Relaxed structures: amorphous Hf66Ti20Zr8Si6 oxide

A learned potential made each cell by melting and quenching, and DFT then relaxed it at 0 K.

A cell of the glass, with its volume free (Hf22O68Si2Ti7Zr3), relaxed in r2SCAN+rVV10:
102
Lattice="10.7918 0 0 0 10.7918 0 0 0 10.7918" pbc="T T T"
O 10.237 10.158 0.008
O 7.746 3.658 0.059
Hf 8.329 6.683 0.119
Hf 5.26 7.576 0.204
O 3.447 6.553 0.423
Hf 3.37 1.926 0.544
O 6.432 5.926 0.679
Si 2.184 5.577 0.79
O 10.291 2.817 1.132
Hf 5.943 3.918 1.109
O 1.549 1.085 1.176
O 2.839 4.188 1.303
Hf 0.175 8.132 1.251
O 9.44 5.569 1.395
Ti 8.917 3.804 1.524
O 8.87 8.267 1.51
O 6.883 10.492 1.465
O 1.158 6.339 1.849
O 3.786 0.211 1.915
O 4.586 2.702 2.073
O 4.897 8.214 2.103
O 7.319 3.175 2.387
O 1.023 9.341 2.464
Zr 5.475 10.248 2.763
Hf 1.957 0.184 2.939
O 5.488 4.893 3.034
O 1.135 3.985 3.297
Ti 0.012 5.434 3.343
Hf 3.558 3.933 3.39
O 9.262 4.383 3.569
O 10.15 7.337 3.64
Hf 8.322 8.343 3.558
Hf 5.307 6.969 3.675
O 8.886 10.25 3.656
O 0.375 1.278 3.825
O 2.743 2.044 3.834
O 3.418 5.955 3.812
O 7.307 6.401 3.809
O 6.403 8.806 3.915
Hf 7.287 4.291 4.095
O 5.504 0.524 4.633
O 2.968 10.379 4.669
O 7.925 2.199 4.819
Ti 1.104 2.79 4.845
Hf 9.752 0.482 5.029
O 4.978 3.114 5.005
O 0.652 5.743 5.052
O 2.507 3.977 5.383
Hf 3.78 1.453 5.509
O 4.629 7.526 5.47
O 1.84 7.893 5.54
Ti 6.862 1.175 5.747
Hf 10.595 7.533 5.702
O 8.666 8.313 5.665
O 0.136 9.806 5.725
Hf 2.697 6.05 5.751
O 10.304 2.525 5.969
O 6.918 4.579 6.008
O 1.762 1.416 6.175
Hf 2.115 9.688 6.386
O 8.135 10.79 6.371
O 4.391 5.619 6.864
O 9.632 6.075 6.866
Hf 5.17 3.824 6.995
O 3.674 0.169 7.15
Ti 5.185 7.438 7.246
Ti 7.846 8.997 7.186
O 6.159 1.876 7.298
O 3.603 2.706 7.418
O 7.054 7.091 7.436
O 6.02 9.29 7.352
Si 10.151 2.842 7.587
Hf 7.925 5.244 7.614
O 1.967 6.206 7.728
O 3.504 8.524 7.668
O 0.249 7.984 7.782
O 8.587 3.109 7.929
O 0.255 4.097 7.999
Hf 2.21 1.531 8.265
O 1.353 10.312 8.338
O 10.768 1.61 8.458
O 6.373 4.24 8.56
Hf 0.045 5.983 8.624
O 8.864 9.425 8.639
Hf 4.768 10.26 8.744
O 4.821 6.819 9.044
Zr 2.815 7.32 9.245
Ti 0.084 9.185 9.162
Hf 7.075 2.32 9.313
O 8.886 5.537 9.356
O 6.506 0.247 9.476
O 3.603 0.822 9.656
O 1.809 2.505 9.997
O 10.07 7.52 10.145
O 8.661 1.3 10.23
O 1.417 5.65 10.152
O 4.199 9.032 10.161
O 5.311 2.66 10.442
O 7.077 8.278 10.378
O 1.461 8.477 10.353
Zr 0.026 1.459 10.622
Hf 8.037 10.173 10.626

A cell of the glass, with its volume free (Hf22O66Si2Ti7Zr2), relaxed in r2SCAN+rVV10:
99
Lattice="10.7047 0 0 0 10.7047 0 0 0 10.7047" pbc="T T T"
Hf 8.947 0.074 0.014
O 4.934 2.025 0.164
Hf 5.524 3.941 0.436
Hf 1.302 8.76 0.44
O 2.572 10.431 0.688
Hf 0.328 3.727 0.827
O 9.207 4.462 0.985
O 10.323 7.693 1.014
Hf 4.615 0.296 1.112
O 8.494 1.712 1.145
O 4.043 5.206 1.103
Zr 8.716 6.421 1.065
O 2.371 7.138 1.146
O 10.594 10.247 1.125
O 5.446 9.054 1.387
O 0.895 2.059 1.553
O 7.771 7.958 2.223
O 5.541 3.41 2.361
O 8.317 10.296 2.448
O 6.203 0.576 2.546
O 3.55 1.232 2.521
Si 7.781 1.171 2.474
O 0.864 4.834 2.534
Zr 1.504 0.56 2.6
O 7.715 5.401 2.735
Hf 2.858 5.808 2.681
O 1.359 8.995 2.761
Hf 9.927 8.96 2.763
Ti 6.608 9.332 2.757
O 9.735 6.752 3.124
O 8.034 2.18 3.689
Si 0.098 5.678 3.736
O 10.539 0 3.841
Hf 6.818 3.928 3.768
O 3.821 7.18 3.787
O 3.475 4.444 4.015
Hf 3.88 2.525 4.056
Hf 7.775 6.939 4.114
O 1.391 6.53 4.17
O 1.927 1.692 4.326
O 6.369 8.475 4.388
O 6.058 5.725 4.555
Hf 2.243 8.402 4.581
O 9.016 8.696 4.567
O 3.162 10.175 4.732
O 5.718 2.437 4.796
O 9.978 4.923 4.86
Ti 4.552 6.384 5.463
O 7.451 10.633 5.525
O 7.696 3.788 5.658
Hf 9.803 10.37 5.7
Ti 7.322 1.759 5.848
Ti 2.379 0.655 5.888
O 0.851 8.98 5.936
O 3.506 2.147 6.121
O 8.135 6.689 6.09
O 3.027 7.46 6.221
O 9.126 1.558 6.424
Ti 8.813 4.94 6.375
Hf 7.073 8.858 6.54
O 0.681 0.787 6.577
O 5.555 7.347 6.665
O 4.606 4.998 6.754
O 8.967 9.185 7.201
O 6.422 2.006 7.354
O 10.015 4.029 7.378
O 0.057 6.83 7.596
O 2.698 10.095 7.558
Hf 3.585 3.451 7.702
Hf 1.761 8.089 7.703
O 1.661 3.488 7.905
Hf 10.532 2.021 7.985
O 7.626 4.892 8.104
O 6.297 9.982 8.051
Hf 5.926 5.971 8.21
O 2.364 6.112 8.365
O 7.241 7.615 8.426
O 3.93 1.695 8.618
Hf 0.577 5.11 8.635
Hf 9.346 7.879 8.707
O 9.259 0.913 9.033
Hf 5.923 1.208 9.093
Ti 2.799 0.205 9.177
O 1.316 1.144 9.198
O 4.588 4.556 9.283
O 0.253 8.92 9.28
O 2.622 8.31 9.598
O 10.164 3.401 9.672
O 9.487 6.03 9.694
O 5.062 7.173 9.661
Ti 8.317 4.217 9.769
Hf 6.243 8.897 9.809
O 4.598 10.298 9.846
O 7.037 2.941 9.864
Hf 3.25 6.338 10.19
O 8.291 8.757 10.353
O 1.557 4.906 10.467
O 6.864 0.097 10.559
O 7.029 5.394 10.666

A cell of the glass, with its volume free (Hf22O66Si2Ti6Zr3), relaxed in r2SCAN+rVV10:
99
Lattice="10.6358 0 0 0 10.6358 0 0 0 10.6358" pbc="T T T"
O 9.663 7.118 0.246
O 2.352 0.398 0.331
O 7.734 10.574 0.343
O 4.043 5.971 0.378
Hf 6.094 1.136 0.605
Hf 5.013 4.123 0.572
Hf 8.208 5.701 0.913
O 7.148 7.71 0.902
O 10.566 1.568 0.957
O 1.881 7.851 1.048
O 4.514 8.396 0.955
O 9.969 9.492 0.962
Si 1.441 1.152 1.458
O 9.375 4.027 1.608
O 2.288 2.482 1.827
O 5.07 2.547 1.871
Zr 9.092 0.292 2.05
Hf 0.07 7.905 1.972
O 7.5 1.621 2.201
Hf 3.365 6.894 2.171
O 5.468 10.618 2.152
O 6.952 4.726 2.302
Hf 5.941 8.664 2.48
O 9.397 6.466 2.643
O 1.156 0.245 2.736
O 3.707 4.807 2.668
O 5.345 6.737 2.993
O 7.92 9.51 3.006
Hf 8.331 3.212 3.159
O 1.379 6.765 3.275
O 3.662 8.597 3.253
Ti 2.594 3.338 3.375
O 1.09 4.185 3.466
O 9.641 1.621 3.608
O 10.595 8.952 3.703
Hf 5.956 1.186 3.798
Hf 5.476 4.815 3.801
Ti 10.493 5.475 3.765
O 6.563 3.121 4.211
O 5.886 9.406 4.411
O 9.216 4.334 4.57
Hf 0.457 0.492 4.673
O 4.215 0.794 4.716
O 1.897 2.047 4.779
O 4.006 3.492 4.824
Hf 3.895 9.393 5.019
Ti 7.795 9.44 4.953
Hf 0.996 7.942 5.129
O 7.278 0.815 5.222
O 1.908 9.862 5.34
O 10.588 6.173 5.438
O 7.947 7.679 5.393
O 9.393 10.243 5.46
O 5.695 5.63 5.606
O 2.911 7.498 5.606
Ti 3.382 2.13 5.9
Ti 9.461 4.647 6.48
O 8.801 2.958 6.839
O 4.755 8.892 6.811
O 0.207 0.823 6.87
O 7.34 9.598 6.907
Hf 8.671 0.867 7.031
O 0.415 8.311 7.007
Si 5.329 5.062 7.072
O 8.059 5.438 7.233
O 4.219 1.004 7.301
O 3.707 5.165 7.292
Hf 7.38 7.522 7.282
O 2.558 2.807 7.399
Hf 3.593 7.232 7.452
O 5.903 3.697 7.581
O 0.178 4.867 7.745
Ti 0.487 9.888 7.907
O 5.62 6.49 7.99
Hf 5.7 10.386 8.016
O 6.999 1.254 8.148
O 2.026 6.553 8.506
O 8.901 7.527 8.528
O 2.206 10.348 8.533
O 9.382 10.198 8.593
Zr 7.617 3.473 8.705
Zr 2.174 4.416 8.699
Hf 3.075 1.521 9.026
Hf 0.05 6.596 9.1
O 6.65 8.71 9.119
O 3.952 8.269 9.16
O 9.123 2.279 9.281
O 1.365 2.61 9.528
O 0.685 8.611 9.51
O 4.795 0.447 9.794
O 3.785 3.424 9.783
O 8.9 4.801 9.827
Hf 8.648 8.952 10.073
O 0.88 5.058 10.246
Hf 5.522 7.283 10.216
Hf 2.532 9.125 10.264
O 6.487 2.922 10.356
Hf 10.32 3.301 10.445
O 6.467 5.463 10.381

A cell of the glass, with its volume free (Hf22O68Si2Ti7Zr3), relaxed in r2SCAN+rVV10:
102
Lattice="10.5302 0 0 0 10.5302 0 0 0 10.5302" pbc="T T T"
O 1.216 8.41 0.091
O 2.14 3.49 0.215
O 9.846 4.138 0.203
O 8.101 9.438 0.35
O 1.319 5.82 0.549
O 4.076 9.62 0.544
O 9.033 1.445 0.741
O 9.355 6.862 0.727
Si 0.827 4.293 0.857
Ti 4.34 3.199 1.05
Hf 8.057 3.24 1.006
O 1.896 0.998 1.217
Hf 6.022 9.194 1.214
O 6.484 6.008 1.441
O 6.688 0.438 1.695
O 6.024 3.453 1.7
Hf 0.883 7.415 1.879
O 10.166 9.16 1.852
Ti 3.083 0.088 2.249
O 4.309 1.544 2.269
O 2.378 8.714 2.327
Zr 8.815 0.14 2.408
O 0.815 4.012 2.421
O 3.691 4.234 2.415
Hf 8.217 6.561 2.392
O 8.449 4.542 2.603
O 4.508 6.74 2.689
O 7.396 8.459 2.654
O 8.003 2.182 2.826
Hf 5.569 5.043 3.131
O 4.906 9.303 3.173
Hf 6.05 1.53 3.4
O 9.994 6.933 3.362
O 1.931 6.529 3.498
Ti 3.534 7.88 3.483
O 10.121 1.049 3.702
O 2.38 0.204 3.872
Zr 2.199 4.356 3.921
Ti 9.12 3.153 4.068
O 7.486 0.015 4.211
O 5.989 3.407 4.244
O 6.942 6.303 4.156
O 0.433 3.253 4.667
Zr 6.572 8.619 4.657
O 4.174 5.031 4.878
Ti 0.423 6.74 4.937
Hf 1.163 1.342 5.012
O 2.835 2.73 4.976
O 5.15 1.264 5.137
O 9.144 4.782 5.119
O 8.319 2.318 5.417
O 3.74 7.778 5.353
O 8.398 8.165 5.535
O 0.937 8.355 5.499
O 1.477 5.336 5.642
Hf 4.695 3.061 5.815
Hf 7.808 5.999 6.147
Hf 8.027 0.45 6.228
O 6.041 7.292 6.261
O 6.304 9.782 6.385
O 10.007 10.468 6.429
O 2.315 0.375 6.549
Hf 4.354 6.102 6.645
O 9.984 6.486 6.569
Hf 2.62 8.935 6.597
Hf 0.064 4.2 6.663
O 6.237 4.593 6.674
O 0.581 2.282 6.88
Hf 9.765 8.45 7.194
O 3.522 4.44 7.545
O 5.307 2.252 7.666
O 8.771 4.414 7.685
O 2.854 7.01 7.843
O 8.062 1.681 7.874
O 7.926 6.936 7.981
O 1.222 9.02 7.996
O 4.181 9.256 8.038
O 8.145 9.54 7.97
Hf 0.789 0.629 8.056
Hf 6.398 8.4 8.072
Hf 7.028 3.44 8.26
O 5.393 6.389 8.419
O 0.71 5.013 8.512
Hf 4.545 0.718 8.698
O 9.968 7.616 9.038
Hf 2.695 5.312 9.164
O 2.514 0.304 9.267
Hf 9.32 5.735 9.308
O 0.825 2.041 9.434
O 9.994 10.32 9.402
O 6.134 10.355 9.364
Hf 8.037 0.591 9.651
Hf 2.927 8.596 9.707
O 7.404 4.875 9.812
O 6.967 2.363 10.007
O 6.165 7.917 10.142
O 3.851 1.963 10.159
O 4.524 4.501 10.196
Ti 5.598 6.095 10.209
Si 2.143 1.732 10.309
O 3.669 6.832 10.312
Ti 9.824 8.81 10.484

A cell of the glass, with its volume free (Hf22O66Si2Ti7Zr2), relaxed in r2SCAN+rVV10:
99
Lattice="10.5802 0 0 0 10.5802 0 0 0 10.5802" pbc="T T T"
Hf 0.841 5.942 0.085
Hf 10.11 8.965 0.122
O 3.675 2.624 0.394
O 4.007 6.453 0.523
Hf 8.163 5.368 0.643
O 4.144 10.387 0.732
O 1.642 1.166 0.789
O 6.45 2.234 1.082
O 9.329 1.274 1.236
O 9.948 4.783 1.312
Ti 7.648 0.676 1.409
O 2.129 4.821 1.494
O 8.483 9.402 1.585
O 7.385 6.919 1.748
O 0.543 6.915 1.925
O 3.016 8.535 1.897
O 0.399 9.624 1.909
O 0.643 2.76 2.135
Hf 2.761 2.679 2.206
Ti 3.56 5.916 2.166
O 7.412 4.328 2.272
O 4.639 4.413 2.466
Ti 0.47 0.824 2.59
O 6.06 9.578 2.761
Hf 4.116 10.199 2.758
Ti 7.578 8.606 2.945
O 4.506 1.673 2.997
Hf 6.163 2.807 3.018
Zr 0.658 5.033 2.993
Hf 6.301 5.808 3.103
O 2.237 0.806 3.179
Hf 1.429 8.278 3.161
O 7.47 1.356 3.323
O 4.709 6.942 3.324
O 2.328 6.432 3.672
O 2.058 3.693 3.91
O 10.128 1.315 4.073
O 7.436 6.935 4.265
O 3.267 9.094 4.289
O 9.939 4.293 4.375
O 8.4 9.347 4.429
O 6.29 4.341 4.63
O 10.457 7.018 4.566
O 0.821 9.526 4.633
Hf 8.944 5.896 5.135
Ti 3.749 7.141 5.148
Hf 8.389 0.894 5.175
Hf 0.763 2.825 5.244
O 6.545 10.577 5.669
O 4.145 5.451 5.769
O 5.23 7.902 5.807
Ti 2.46 10.081 5.859
Si 5.319 4.33 6.021
O 1.5 1.167 6.097
Hf 10.325 8.626 6.054
O 7.293 2.298 6.169
O 4.692 2.854 6.188
O 2.446 7.842 6.328
O 9.713 2.268 6.448
O 8.585 7.584 6.403
Hf 6.858 8.73 6.402
O 3.964 0.111 6.47
O 1.393 3.992 6.671
O 9.261 10.275 6.692
O 9.04 5.114 6.915
Hf 5.623 1.274 7.072
O 6.233 4.825 7.274
O 1.177 9.64 7.3
Hf 0.107 0.851 7.728
Hf 8.29 3.334 7.714
O 0.06 7.509 7.773
O 6.846 7.193 8.086
O 6.386 9.871 8.051
Ti 1.998 7.883 8.238
Hf 8.819 6.695 8.339
Hf 2.195 4.019 8.41
O 6.732 2.427 8.616
O 3.801 7.323 8.66
O 4.496 1.545 8.804
O 1.624 1.936 8.786
O 4.148 4.354 8.836
O 1.741 5.959 8.777
O 9.472 2.188 8.908
Hf 5.35 6.05 8.87
O 2.9 9.561 9.117
O 8.478 4.846 9.265
O 8.427 8.742 9.375
Si 6.894 9.319 9.513
O 10.57 10.554 9.64
Hf 3.025 0.82 9.886
O 0.839 4.02 9.926
Hf 5.414 3.038 10.001
O 1.343 7.976 10.204
O 5.802 8.306 10.2
O 9.564 6.833 10.331
O 7.002 0.08 10.423
O 6.204 4.951 10.382
Zr 0.101 2.24 10.552
Hf 3.805 8.441 10.556

A cell of the glass, with its volume free (Hf22O66Si2Ti6Zr3), relaxed in r2SCAN+rVV10:
99
Lattice="10.5132 0 0 0 10.5132 0 0 0 10.5132" pbc="T T T"
Ti 1.72 6.999 0.181
O 5.74 7.664 0.312
O 0.941 8.715 0.268
O 2.105 3.631 0.588
O 6.78 10.372 0.564
O 3.365 6.266 0.817
O 3.495 8.843 0.91
Hf 6.804 3.781 0.985
O 4.487 1.029 1.142
Si 4.344 7.489 1.121
Hf 8.534 0.975 1.228
Hf 2.765 0.04 1.531
O 10.224 1.913 1.618
O 4.837 4.06 1.717
Hf 7.054 8.709 1.664
O 0.998 6.733 1.957
Ti 3.037 3.781 2.052
Zr 10.358 8.54 2.113
O 6.98 2.093 2.217
O 8.549 7.359 2.301
O 8.739 9.81 2.287
O 9.278 4.152 2.436
O 6.906 5.249 2.467
O 5.111 7.41 2.562
O 1.186 10.027 2.75
Si 10.271 2.921 2.875
O 6.106 9.789 3.126
Hf 5.285 1.349 3.209
O 3.412 2.349 3.249
O 1.245 3.535 3.228
O 3.16 5.171 3.331
Hf 5.193 5.241 3.476
Hf 8.594 5.737 3.479
O 3.68 10.332 3.459
O 2.901 7.905 3.929
Hf 1.622 6.384 4.126
O 0.178 8.013 4.055
O 9.819 2.024 4.165
O 5.559 3.427 4.22
Hf 4.793 8.683 4.272
O 10.347 5.444 4.531
Hf 1.824 9.514 4.656
O 5.588 6.646 4.779
Hf 2.407 3.152 5.002
O 8.117 4.272 4.978
O 5.898 1.108 5.194
O 1.912 1.106 5.318
O 8.313 6.91 5.367
O 2.282 5.093 5.658
O 0.06 9.83 5.71
Hf 6.708 3.084 5.845
O 6.037 8.817 5.835
O 3.522 9.538 5.942
Hf 10.349 1.265 5.983
Ti 9.723 4.503 6.006
O 0.529 3.245 6.135
O 1.386 7.554 6.073
O 8.23 1.55 6.304
Hf 9.859 7.968 6.276
O 3.83 2.721 6.377
Hf 6.563 6.868 6.525
O 5.892 4.759 6.748
Hf 6.726 10.493 6.719
O 3.879 6.971 6.792
O 8.19 9.036 7.042
Hf 3.301 0.826 7.094
O 10.348 5.855 7.185
O 8.573 3.903 7.485
Zr 2.065 6.128 7.508
O 1.478 1.394 7.821
O 6.303 2.314 7.774
Ti 4.002 8.414 7.819
O 9.821 0.646 7.939
O 5.027 10.392 7.934
O 7.935 6.401 8.091
O 5.826 7.83 8.235
Hf 4.782 3.796 8.272
O 10.282 8.564 8.297
O 2.616 9.713 8.301
Hf 8.533 2.082 8.449
O 2.75 4.337 8.371
O 7.375 0.279 8.683
O 3.76 1.928 8.876
Hf 9.409 5.165 9.007
O 2.819 7.364 8.986
Ti 8.615 9.284 8.968
Hf 0.845 10.213 9.091
O 10.273 3.265 9.191
O 5.393 5.434 9.319
Hf 1.777 2.779 9.363
Ti 6.683 6.616 9.52
O 0.668 5.962 9.626
Zr 5.596 1.064 9.777
O 5.549 3.067 10.072
O 8.073 8.105 10.21
O 9.509 10.424 10.232
O 7.88 2.344 10.327
O 7.896 5.175 10.362
O 1.757 0.924 10.48
